Relaxed structures from a DFT study of CH2F2 adsorbed on bare cubic TaN(100), distorted

They can include metastable forms and reference structures, such as a clean host or a free molecule. Learned potentials proposed many of the starting structures, and made any amorphous part.

A slab (CF2H2N48Ta48), relaxed in r2SCAN+rVV10 with the first 32 atoms held:
101
Lattice="12.4087 0 0 0 12.4087 0 0 0 22" pbc="T T F"
N 0 0 5
N 3.102 0 5
N 6.204 0 5
N 9.306 0 5
Ta 1.551 1.551 5
Ta 4.653 1.551 5
Ta 7.755 1.551 5
Ta 10.858 1.551 5
N 0 3.102 5
N 3.102 3.102 5
N 6.204 3.102 5
N 9.306 3.102 5
Ta 1.551 4.653 5
Ta 4.653 4.653 5
Ta 7.755 4.653 5
Ta 10.858 4.653 5
N 0 6.204 5
N 3.102 6.204 5
N 6.204 6.204 5
N 9.306 6.204 5
Ta 1.551 7.755 5
Ta 4.653 7.755 5
Ta 7.755 7.755 5
Ta 10.858 7.755 5
N 0 9.306 5
N 3.102 9.306 5
N 6.204 9.306 5
N 9.306 9.306 5
Ta 1.551 10.858 5
Ta 4.653 10.858 5
Ta 7.755 10.858 5
Ta 10.858 10.858 5
Ta 9.168 0.004 7.116
N 4.625 1.355 7.091
N 10.855 1.382 7.144
N 1.583 1.746 7.092
N 7.759 1.719 7.148
Ta 9.447 3.097 7.116
N 1.6 4.464 7.103
N 7.767 4.482 7.149
N 4.601 4.836 7.105
N 10.84 4.826 7.139
Ta 9.161 6.208 7.113
N 4.605 7.568 7.101
N 10.85 7.584 7.144
N 1.599 7.944 7.101
N 7.762 7.928 7.144
Ta 9.451 9.305 7.114
N 1.604 10.677 7.105
N 7.772 10.685 7.139
N 4.605 11.048 7.101
N 10.849 11.029 7.147
Ta 0.152 0.001 7.202
Ta 2.888 0.01 7.166
Ta 3.319 3.092 7.158
Ta 6.056 3.102 7.204
Ta 12.319 3.105 7.231
Ta 0.146 6.202 7.192
Ta 2.883 6.205 7.159
Ta 6.289 6.204 7.229
Ta 3.32 9.308 7.159
Ta 6.057 9.308 7.193
Ta 12.324 9.307 7.23
Ta 6.296 12.406 7.235
Ta 7.628 1.433 9.248
Ta 4.761 1.496 9.225
Ta 1.443 1.616 9.228
Ta 10.988 1.667 9.246
Ta 10.98 4.535 9.239
Ta 1.426 4.57 9.223
Ta 4.778 4.745 9.222
Ta 7.627 4.776 9.247
Ta 7.628 7.642 9.243
Ta 4.772 7.68 9.221
Ta 1.433 7.828 9.22
Ta 10.984 7.867 9.243
Ta 10.985 10.735 9.245
Ta 1.423 10.758 9.224
Ta 4.783 10.928 9.221
Ta 7.637 10.973 9.238
N 9.299 0.001 9.349
N 3.134 3.119 9.338
N 9.318 3.1 9.348
N 9.296 6.207 9.348
N 9.317 9.303 9.349
N 3.067 6.205 9.361
N 3.138 9.303 9.365
N 3.071 12.401 9.356
N 6.242 3.11 9.547
N 12.374 6.201 9.545
N 6.239 9.307 9.547
N 12.375 12.399 9.544
N 0.017 3.109 9.915
N 6.181 6.211 9.932
N 0.021 9.297 9.93
N 6.182 12.398 9.905
F 1.988 1.557 11.708
F 4.212 1.633 11.685
H 3.16 12.341 11.868
C 3.127 0.965 12.211
H 3.133 1.119 13.287

A slab (CF2H2N48Ta48), relaxed in r2SCAN+rVV10 with the first 32 atoms held:
101
Lattice="12.4087 0 0 0 12.4087 0 0 0 22" pbc="T T F"
N 0 0 5
N 3.102 0 5
N 6.204 0 5
N 9.306 0 5
Ta 1.551 1.551 5
Ta 4.653 1.551 5
Ta 7.755 1.551 5
Ta 10.858 1.551 5
N 0 3.102 5
N 3.102 3.102 5
N 6.204 3.102 5
N 9.306 3.102 5
Ta 1.551 4.653 5
Ta 4.653 4.653 5
Ta 7.755 4.653 5
Ta 10.858 4.653 5
N 0 6.204 5
N 3.102 6.204 5
N 6.204 6.204 5
N 9.306 6.204 5
Ta 1.551 7.755 5
Ta 4.653 7.755 5
Ta 7.755 7.755 5
Ta 10.858 7.755 5
N 0 9.306 5
N 3.102 9.306 5
N 6.204 9.306 5
N 9.306 9.306 5
Ta 1.551 10.858 5
Ta 4.653 10.858 5
Ta 7.755 10.858 5
Ta 10.858 10.858 5
N 4.614 1.357 7.094
N 10.845 1.38 7.146
N 1.596 1.74 7.095
N 7.759 1.719 7.144
Ta 9.442 3.101 7.114
N 1.597 4.464 7.095
N 7.759 4.486 7.144
N 4.612 4.846 7.095
N 10.844 4.824 7.147
Ta 9.163 6.206 7.114
N 4.605 7.566 7.104
N 10.85 7.584 7.144
N 1.601 7.942 7.104
N 7.767 7.931 7.141
Ta 9.452 9.306 7.116
N 1.601 10.671 7.104
N 7.768 10.682 7.141
N 4.606 11.047 7.104
N 10.85 11.029 7.144
Ta 9.163 12.407 7.114
Ta 2.886 0.003 7.165
Ta 3.319 3.101 7.16
Ta 6.049 3.102 7.209
Ta 12.317 3.102 7.228
Ta 0.147 6.205 7.191
Ta 2.885 6.202 7.164
Ta 6.292 6.207 7.232
Ta 3.321 9.307 7.161
Ta 6.056 9.306 7.193
Ta 12.325 9.306 7.229
Ta 0.148 12.407 7.192
Ta 6.293 12.407 7.233
Ta 7.631 1.423 9.246
Ta 4.766 1.489 9.23
Ta 1.422 1.618 9.213
Ta 10.981 1.666 9.241
Ta 10.981 4.538 9.241
Ta 1.422 4.585 9.213
Ta 4.768 4.718 9.229
Ta 7.63 4.781 9.246
Ta 7.63 7.644 9.241
Ta 4.774 7.67 9.225
Ta 1.426 7.837 9.225
Ta 10.982 7.872 9.243
Ta 10.982 10.74 9.242
Ta 1.425 10.775 9.225
Ta 4.773 10.943 9.225
Ta 7.63 10.969 9.24
N 9.319 3.102 9.346
N 3.063 -0.001 9.365
N 3.128 3.103 9.355
N 3.063 6.205 9.365
N 9.298 6.207 9.35
N 3.134 9.306 9.359
N 9.314 9.306 9.351
N 9.299 12.405 9.35
N 6.267 3.103 9.512
N 12.373 6.206 9.547
N 6.231 9.307 9.542
N 12.374 12.407 9.547
N 0.03 3.102 9.91
N 6.189 6.213 9.921
N 0.02 9.306 9.93
N 6.189 12.401 9.919
F 4.598 1.989 11.724
F 4.607 4.219 11.725
H 2.938 3.111 11.878
C 3.968 3.107 12.229
H 4.11 3.106 13.307

A slab (CF2H2N48Ta48), relaxed in r2SCAN+rVV10 with the first 32 atoms held:
101
Lattice="12.4087 0 0 0 12.4087 0 0 0 22" pbc="T T F"
N 0 0 5
N 3.102 0 5
N 6.204 0 5
N 9.306 0 5
Ta 1.551 1.551 5
Ta 4.653 1.551 5
Ta 7.755 1.551 5
Ta 10.858 1.551 5
N 0 3.102 5
N 3.102 3.102 5
N 6.204 3.102 5
N 9.306 3.102 5
Ta 1.551 4.653 5
Ta 4.653 4.653 5
Ta 7.755 4.653 5
Ta 10.858 4.653 5
N 0 6.204 5
N 3.102 6.204 5
N 6.204 6.204 5
N 9.306 6.204 5
Ta 1.551 7.755 5
Ta 4.653 7.755 5
Ta 7.755 7.755 5
Ta 10.858 7.755 5
N 0 9.306 5
N 3.102 9.306 5
N 6.204 9.306 5
N 9.306 9.306 5
Ta 1.551 10.858 5
Ta 4.653 10.858 5
Ta 7.755 10.858 5
Ta 10.858 10.858 5
Ta 9.157 -0.001 7.122
N 4.598 1.368 7.104
N 10.852 1.372 7.147
N 1.606 1.743 7.106
N 7.769 1.721 7.144
Ta 9.469 3.094 7.111
N 1.602 4.478 7.108
N 7.773 4.467 7.117
N 10.85 4.823 7.138
N 4.657 4.857 7.105
Ta 9.163 6.205 7.123
N 4.658 7.551 7.104
N 10.851 7.585 7.138
N 1.6 7.93 7.108
N 7.772 7.941 7.117
Ta 9.468 9.315 7.111
N 1.606 10.665 7.106
N 7.768 10.687 7.144
N 4.597 11.039 7.104
N 10.852 11.036 7.146
Ta 0.145 0 7.192
Ta 2.882 -0.001 7.156
Ta 6.287 0 7.227
Ta 3.312 3.122 7.153
Ta 6.069 3.098 7.216
Ta 12.33 3.1 7.226
Ta 0.152 6.204 7.191
Ta 2.914 6.205 7.157
Ta 3.311 9.286 7.153
Ta 6.068 9.31 7.216
Ta 12.329 9.308 7.226
Ta 6.35 6.204 7.264
Ta 7.635 1.441 9.243
Ta 4.773 1.488 9.225
Ta 1.445 1.637 9.225
Ta 10.995 1.662 9.245
Ta 10.996 4.534 9.239
Ta 1.435 4.574 9.222
Ta 4.724 4.607 9.205
Ta 7.668 4.748 9.224
Ta 7.668 7.66 9.224
Ta 1.435 7.833 9.222
Ta 4.721 7.804 9.204
Ta 10.996 7.873 9.239
Ta 10.994 10.745 9.245
Ta 1.445 10.771 9.225
Ta 4.773 10.922 9.225
Ta 7.635 10.967 9.243
N 9.303 0 9.349
N 9.325 3.102 9.349
N 3.07 6.203 9.341
N 9.329 6.204 9.322
N 9.324 9.306 9.349
N 3.077 0 9.35
N 3.139 3.083 9.414
N 3.138 9.326 9.415
N 12.388 -0.001 9.544
N 12.389 6.204 9.538
N 6.248 3.094 9.595
N 6.247 9.314 9.595
N 6.091 6.205 9.653
N 6.178 0 9.905
N 0.025 3.1 9.934
N 0.025 9.308 9.932
F 7.881 5.084 11.699
F 7.882 7.313 11.705
H 6.274 6.198 12.156
C 7.349 6.197 12.318
H 7.688 6.194 13.35

A slab (CF2H2N48Ta48), relaxed in r2SCAN+rVV10 with the first 32 atoms held:
101
Lattice="12.4087 0 0 0 12.4087 0 0 0 22" pbc="T T F"
N 0 0 5
N 3.102 0 5
N 6.204 0 5
N 9.306 0 5
Ta 1.551 1.551 5
Ta 4.653 1.551 5
Ta 7.755 1.551 5
Ta 10.858 1.551 5
N 0 3.102 5
N 3.102 3.102 5
N 6.204 3.102 5
N 9.306 3.102 5
Ta 1.551 4.653 5
Ta 4.653 4.653 5
Ta 7.755 4.653 5
Ta 10.858 4.653 5
N 0 6.204 5
N 3.102 6.204 5
N 6.204 6.204 5
N 9.306 6.204 5
Ta 1.551 7.755 5
Ta 4.653 7.755 5
Ta 7.755 7.755 5
Ta 10.858 7.755 5
N 0 9.306 5
N 3.102 9.306 5
N 6.204 9.306 5
N 9.306 9.306 5
Ta 1.551 10.858 5
Ta 4.653 10.858 5
Ta 7.755 10.858 5
Ta 10.858 10.858 5
Ta 9.143 0.011 7.111
N 4.598 1.36 7.106
N 10.845 1.381 7.143
N 1.604 1.734 7.105
N 7.758 1.73 7.147
Ta 9.455 3.102 7.122
N 1.604 4.47 7.105
N 7.758 4.473 7.147
N 4.598 4.844 7.106
N 10.845 4.822 7.143
Ta 9.143 6.193 7.111
N 4.602 7.581 7.109
N 10.838 7.567 7.116
N 7.766 7.925 7.138
N 1.546 7.96 7.105
Ta 9.451 9.306 7.127
N 1.546 10.653 7.105
N 7.766 10.688 7.138
N 4.602 11.032 7.109
N 10.838 11.046 7.116
Ta 0.135 0.004 7.218
Ta 6.282 0.002 7.226
Ta 3.32 3.102 7.156
Ta 6.058 3.102 7.192
Ta 12.324 3.102 7.229
Ta 0.135 6.2 7.218
Ta 2.893 6.222 7.151
Ta 6.282 6.202 7.226
Ta 3.29 9.306 7.155
Ta 6.055 9.306 7.19
Ta 2.893 12.391 7.151
Ta 12.257 9.306 7.258
Ta 7.616 1.443 9.245
Ta 4.756 1.465 9.226
Ta 1.43 1.611 9.225
Ta 10.972 1.659 9.242
Ta 10.972 4.545 9.242
Ta 1.43 4.593 9.225
Ta 4.756 4.739 9.226
Ta 7.616 4.761 9.245
Ta 7.609 7.628 9.241
Ta 1.479 7.706 9.202
Ta 4.767 7.678 9.221
Ta 10.95 7.847 9.222
Ta 10.95 10.765 9.221
Ta 1.479 10.906 9.202
Ta 4.767 10.935 9.221
Ta 7.609 10.985 9.241
N 9.286 0.001 9.348
N 3.125 3.102 9.349
N 9.286 6.203 9.348
N 3.134 9.306 9.337
N 9.292 9.306 9.336
N 3.065 0.018 9.417
N 9.305 3.102 9.351
N 3.065 6.186 9.417
N 6.22 3.102 9.548
N 6.226 9.306 9.54
N 12.362 0.009 9.596
N 12.362 6.195 9.596
N 0.116 9.306 9.621
N 6.176 0.003 9.935
N 0.024 3.102 9.894
N 6.176 6.201 9.935
F 10.761 8.192 11.696
F 10.761 10.421 11.695
H 9.094 9.306 11.838
C 10.121 9.307 12.2
H 10.26 9.307 13.278

A slab (CF2H2N48Ta48), relaxed in rev-vdW-DF2 with the first 32 atoms held:
101
Lattice="12.4534 0 0 0 12.4534 0 0 0 22.0792" pbc="T T F"
N 0 0 5.018
N 3.113 0 5.018
N 6.226 0 5.018
N 9.339 0 5.018
Ta 1.557 1.557 5.018
Ta 4.67 1.557 5.018
Ta 7.783 1.557 5.018
Ta 10.897 1.557 5.018
N 0 3.113 5.018
N 3.113 3.113 5.018
N 6.226 3.113 5.018
N 9.339 3.113 5.018
Ta 1.557 4.67 5.018
Ta 4.67 4.67 5.018
Ta 7.783 4.67 5.018
Ta 10.897 4.67 5.018
N 0 6.226 5.018
N 3.113 6.226 5.018
N 6.226 6.226 5.018
N 9.339 6.226 5.018
Ta 1.557 7.783 5.018
Ta 4.67 7.783 5.018
Ta 7.783 7.783 5.018
Ta 10.897 7.783 5.018
N 0 9.339 5.018
N 3.113 9.339 5.018
N 6.226 9.339 5.018
N 9.339 9.339 5.018
Ta 1.557 10.897 5.018
Ta 4.67 10.897 5.018
Ta 7.783 10.897 5.018
Ta 10.897 10.897 5.018
N 4.657 1.368 7.134
N 1.572 1.743 7.134
N 1.585 4.488 7.148
N 4.643 7.602 7.148
N 1.583 7.964 7.146
N 4.642 11.079 7.149
Ta 0.135 0.001 7.241
Ta 2.927 0.006 7.183
Ta 9.201 0.001 7.163
N 10.892 1.391 7.166
N 7.788 1.721 7.167
Ta 3.299 3.106 7.176
Ta 6.095 3.113 7.244
Ta 9.48 3.111 7.162
N 7.793 4.502 7.168
N 4.64 4.847 7.152
N 10.882 4.84 7.162
Ta 0.13 6.225 7.235
Ta 2.925 6.227 7.177
Ta 9.198 6.229 7.161
N 10.89 7.616 7.167
N 7.789 7.951 7.165
Ta 3.297 9.341 7.177
Ta 6.098 9.341 7.238
Ta 9.483 9.339 7.16
N 1.587 10.722 7.15
N 7.797 10.727 7.161
N 10.889 11.065 7.168
Ta 12.349 3.118 7.26
Ta 6.325 6.225 7.26
Ta 12.356 9.342 7.259
Ta 6.332 12.448 7.264
Ta 7.689 1.475 9.277
Ta 1.473 1.577 9.26
Ta 4.75 1.556 9.259
Ta 10.994 1.641 9.278
Ta 1.462 4.644 9.264
Ta 10.99 4.585 9.275
Ta 4.765 4.702 9.266
Ta 7.688 4.756 9.277
Ta 7.689 7.707 9.276
Ta 1.47 7.808 9.264
Ta 4.755 7.771 9.264
Ta 10.994 7.863 9.278
Ta 1.459 10.845 9.268
Ta 10.995 10.805 9.278
Ta 4.767 10.899 9.266
Ta 7.695 10.976 9.273
N 9.344 0 9.412
N 3.141 3.129 9.403
N 9.338 3.112 9.414
N 3.082 6.227 9.421
N 9.342 6.229 9.412
N 3.145 9.338 9.437
N 9.339 9.337 9.415
N 3.085 12.446 9.414
N 6.263 3.121 9.617
N 12.424 6.226 9.612
N 6.262 9.339 9.627
N 12.425 12.445 9.603
N 0.032 3.116 9.789
N 6.19 6.235 9.788
N 0.03 9.33 9.813
N 6.186 12.448 9.763
F 2.005 1.569 11.841
F 4.247 1.636 11.817
H 3.178 12.378 11.973
C 3.149 0.96 12.335
H 3.158 1.095 13.423

A slab (CF2H2N48Ta48), relaxed in vdW-DF2 with the first 32 atoms held:
101
Lattice="12.7711 0 0 0 12.7711 0 0 0 22.6424" pbc="T T F"
N 0 0 5.146
N 3.193 0 5.146
N 6.385 0 5.146
N 9.578 0 5.146
Ta 1.596 1.596 5.146
Ta 4.789 1.596 5.146
Ta 7.981 1.596 5.146
Ta 11.175 1.596 5.146
N 0 3.193 5.146
N 3.193 3.193 5.146
N 6.385 3.193 5.146
N 9.578 3.193 5.146
Ta 1.596 4.789 5.146
Ta 4.789 4.789 5.146
Ta 7.981 4.789 5.146
Ta 11.175 4.789 5.146
N 0 6.385 5.146
N 3.193 6.385 5.146
N 6.385 6.385 5.146
N 9.578 6.385 5.146
Ta 1.596 7.981 5.146
Ta 4.789 7.981 5.146
Ta 7.981 7.981 5.146
Ta 11.175 7.981 5.146
N 0 9.578 5.146
N 3.193 9.578 5.146
N 6.385 9.578 5.146
N 9.578 9.578 5.146
Ta 1.596 11.175 5.146
Ta 4.789 11.175 5.146
Ta 7.981 11.175 5.146
Ta 11.175 11.175 5.146
Ta 9.446 0 7.325
N 4.742 1.397 7.312
N 1.644 1.797 7.31
Ta 9.713 3.191 7.325
N 1.658 4.6 7.322
N 4.73 4.977 7.325
Ta 9.441 6.39 7.323
N 4.732 7.792 7.317
N 1.651 8.173 7.317
Ta 9.712 9.576 7.324
N 1.654 10.989 7.323
N 4.726 11.365 7.319
Ta 0.16 0.001 7.415
Ta 2.95 0.004 7.383
N 11.164 1.429 7.379
N 7.994 1.762 7.382
Ta 3.437 3.189 7.375
Ta 6.23 3.192 7.415
N 7.997 4.622 7.386
N 11.153 4.963 7.375
Ta 0.158 6.383 7.407
Ta 2.951 6.388 7.376
N 11.165 7.813 7.38
N 7.989 8.152 7.381
Ta 3.432 9.578 7.377
Ta 6.225 9.58 7.407
N 8 11.002 7.377
N 11.162 11.342 7.385
Ta 12.694 3.197 7.477
Ta 6.459 6.386 7.484
Ta 12.695 9.577 7.485
Ta 6.462 12.767 7.479
Ta 4.93 1.514 9.519
Ta 1.46 1.684 9.522
Ta 1.446 4.666 9.534
Ta 4.934 4.911 9.532
Ta 4.93 7.885 9.53
Ta 1.454 8.073 9.528
Ta 1.447 11.043 9.535
Ta 4.943 11.289 9.535
N 3.177 0.002 9.596
N 9.53 0.001 9.601
Ta 7.831 1.451 9.562
Ta 11.329 1.739 9.56
N 3.209 3.2 9.575
N 9.631 3.189 9.6
Ta 11.322 4.64 9.553
Ta 7.83 4.943 9.563
N 3.175 6.386 9.591
N 9.53 6.391 9.602
Ta 7.833 7.846 9.558
Ta 11.32 8.117 9.557
N 3.209 9.575 9.593
N 9.624 9.573 9.603
Ta 11.323 11.021 9.562
Ta 7.837 11.323 9.553
N 6.429 3.205 9.803
N 12.735 6.377 9.799
N 6.419 9.586 9.802
N 12.73 12.757 9.8
N 0.014 3.196 10.281
N 6.359 6.397 10.282
N 0.023 9.564 10.281
N 6.367 12.765 10.282
F 2.029 1.578 12.178
F 4.297 1.682 12.18
H 3.24 12.726 12.334
C 3.194 0.977 12.696
H 3.185 1.113 13.773
